Relaxed structures: Ag3Sn with Zn on 5 of 18 Ag sites

The cell and atoms relaxed within their starting symmetry. The learned potential PET-MAD chose the sites of any additives.

The crystal (Ag13Sn6Zn5), relaxed in r2SCAN:
24
Lattice="7.0925 -0.1368 0.2039 3.123 6.871 0.1126 0.8079 1.5941 9.1156" pbc="T T T"
Ag 4.532 4.963 0.385
Ag 2.289 3.109 0.596
Sn 6.458 2.711 1.248
Zn 4.093 0.949 1.308
Ag 1.377 0.642 1.851
Sn 9.287 5.559 2.266
Ag 6.361 5.412 2.638
Ag 4.167 3.402 2.843
Ag 8.414 3.093 3.575
Ag 6.241 1.219 3.805
Sn 3.218 0.966 4.268
Zn 4.085 5.987 4.267
Ag 8.396 5.676 5.075
Sn 6.105 3.895 5.213
Ag 3.192 3.668 5.576
Zn 8.022 1.838 6.037
Ag 5.295 1.349 6.541
Zn 6.437 6.319 6.964
Sn 3.443 6.251 7.1
Ag 8.187 4.3 7.62
Ag 5.311 3.972 8.016
Sn 2.987 2.159 8.12
Ag 7.101 1.783 8.749
Zn 8.13 6.838 9.105
